Relaxed structures: P-43m Cu3VSe4(110) on P63/m Si3N4(10-10)

1 cell of Cu3VSe4(110) on 2 of Si3N4(10-10), with [001] along [0001]; the film is strained by +4.7% and −3.1% in the plane and +0.1% along its normal. The learned potential PET-MAD placed the film on the substrate, for up to three pairs of terminations. DFT then relaxed up to 6 Å on each side of the interface, with the rest of the substrate held and the rest of the film rigid, and the same atoms of each slab alone.

The interface (18 Cu, 48 N, 24 Se, 36 Si and 6 V atoms), relaxed in r2SCAN+rVV10:
132
Lattice="5.8054 0 0 0 7.5971 0 0 0 56" pbc="T T F"
N 2.179 3.792 6.532
N 5.082 3.792 6.532
N 2.175 6.566 6.649
N 5.078 6.566 6.649
Si 0.724 7.366 6.711
Si 3.627 7.366 6.711
N 0.725 1.39 6.833
N 3.628 1.39 6.833
Si 2.177 2.332 7.238
Si 5.08 2.332 7.238
Si 2.178 5.009 7.605
Si 5.08 5.009 7.605
N 0.726 5.274 8.56
N 3.629 5.274 8.56
N 2.177 2.349 8.994
N 5.08 2.349 8.994
Si 0.726 2.409 9.937
Si 3.629 2.409 9.937
Si 0.724 5.399 10.297
Si 3.627 5.399 10.297
N 2.175 6.233 10.739
N 5.078 6.233 10.739
N 0.725 1.015 10.955
N 3.628 1.015 10.955
N 0.725 3.803 10.961
N 3.628 3.803 10.961
Si 2.177 0.215 11.448
Si 5.08 0.215 11.448
Si 0.726 3.583 12.684
Si 3.628 3.583 12.684
N 2.177 0 13.162
N 5.08 0 13.162
N 2.177 2.776 13.183
N 5.08 2.776 13.183
N 0.726 5.169 13.384
N 3.628 5.169 13.384
Si 2.177 6.005 13.833
Si 5.08 6.005 13.833
Si 2.177 1.377 14.206
Si 5.08 1.377 14.206
N 0.726 1.406 15.154
N 3.628 1.406 15.154
N 2.177 6.191 15.556
N 5.08 6.191 15.556
Si 0.726 6.22 16.505
Si 3.628 6.22 16.505
Si 0.726 1.592 16.878
Si 3.628 1.592 16.878
N 2.177 2.428 17.327
N 5.08 2.428 17.327
N 0.726 0 17.548
N 3.628 0 17.548
N 0.726 4.821 17.528
N 3.628 4.821 17.528
Si 2.177 4.014 18.027
Si 5.08 4.014 18.027
Si 0.726 7.382 19.263
Si 3.628 7.382 19.263
N 2.177 3.827 19.743
N 5.079 3.826 19.739
N 2.177 6.587 19.805
N 5.08 6.585 19.798
N 0.728 1.391 19.901
N 3.627 1.39 19.894
Si 2.18 2.217 20.35
Si 5.078 2.215 20.349
Si 2.177 5.177 20.837
Si 5.08 5.179 20.833
N 0.724 5.193 21.808
N 3.63 5.211 21.806
N 5.071 2.373 22.049
N 2.191 2.377 22.064
Si 0.722 2.396 22.983
Si 3.636 2.405 23.011
N 0.729 0.73 23.592
Si 0.699 5.09 23.587
Si 3.651 5.108 23.584
N 3.644 0.783 23.788
Si 2.189 7.592 23.815
N 2.175 5.962 24.042
N 5.08 5.99 24.104
N 0.668 3.539 24.192
N 3.643 3.568 24.19
Si 5.117 0.067 24.338
Cu 5.017 2.988 25.531
Se 5.76 0.928 26.402
Se 3.046 3.743 27.64
V 4.184 1.736 27.946
Se 2.757 7.566 28.127
Cu 1.577 2.017 28.331
Se 5.589 1.876 29.845
Cu 4.106 3.753 29.792
Se 5.63 5.59 29.955
Cu 4.253 7.513 29.951
Se 2.821 3.7 31.846
Cu 1.324 5.58 31.845
V 4.237 5.577 31.846
Se 2.827 7.455 31.846
Se 5.637 5.577 33.737
Cu 4.199 3.677 33.808
Cu 4.198 7.475 33.811
Se 5.636 1.778 33.88
Cu 1.324 1.781 35.771
V 4.237 1.778 35.772
Se 2.827 3.656 35.772
Se 2.821 7.499 35.773
Se 5.637 1.778 37.664
Cu 4.198 3.676 37.737
Cu 4.199 7.475 37.734
Se 5.636 5.576 37.807
Se 2.821 3.7 39.699
Cu 1.324 5.58 39.698
V 4.237 5.577 39.699
Se 2.827 7.455 39.699
Se 5.637 5.577 41.59
Se 5.636 1.778 41.733
Cu 4.199 3.677 41.661
Cu 4.198 7.475 41.664
Cu 1.324 1.781 43.624
V 4.237 1.778 43.626
Se 2.827 3.656 43.626
Se 2.821 7.499 43.626
Se 5.631 1.779 45.512
Cu 4.145 3.657 45.619
Cu 4.216 7.459 45.574
Se 5.619 5.537 45.688
Se 2.78 7.518 47.485
Se 2.863 3.721 47.632
Cu 1.315 5.585 47.59
V 4.213 5.561 47.57
Cu 4.475 7.594 49.029
Se 5.615 5.664 49.471

The strained slab of P-43m Cu3VSe4(110) alone (18 Cu, 24 Se and 6 V atoms), relaxed in r2SCAN+rVV10:
48
Lattice="5.8054 0 0 0 7.5971 0 0 0 38.4" pbc="T T F"
Se 5.644 1.847 7.483
Cu 4.422 3.74 7.839
Se 2.883 7.527 9.305
Cu 1.339 1.785 9.371
V 4.248 1.771 9.383
Se 2.814 3.72 9.468
Se 5.648 1.736 11.277
Cu 4.167 7.458 11.313
Cu 4.242 3.645 11.377
Se 5.641 5.572 11.42
Se 2.836 3.694 13.308
Cu 1.338 5.573 13.307
V 4.251 5.57 13.308
Se 2.841 7.449 13.308
Se 5.651 5.571 15.199
Se 5.65 1.771 15.342
Cu 4.213 3.671 15.27
Cu 4.212 7.469 15.273
Cu 1.338 1.775 17.233
V 4.251 1.772 17.235
Se 2.841 3.65 17.235
Se 2.836 7.493 17.235
Se 5.651 1.772 19.126
Cu 4.212 3.67 19.2
Cu 4.213 7.469 19.196
Se 5.65 5.57 19.269
Se 2.836 3.694 21.161
Cu 1.338 5.573 21.16
V 4.251 5.57 21.161
Se 2.841 7.449 21.161
Cu 4.213 3.671 23.123
Se 5.651 5.571 23.052
Cu 4.212 7.469 23.126
Se 5.65 1.771 23.195
Cu 1.338 1.775 25.087
V 4.251 1.772 25.088
Se 2.841 3.65 25.088
Se 2.836 7.493 25.088
Se 5.645 1.772 26.974
Cu 4.231 7.453 27.036
Cu 4.16 3.651 27.081
Se 5.633 5.531 27.15
Se 2.795 7.512 28.948
V 4.227 5.555 29.032
Se 2.877 3.715 29.095
Cu 1.33 5.578 29.052
Cu 4.49 7.588 30.491
Se 5.629 5.658 30.933
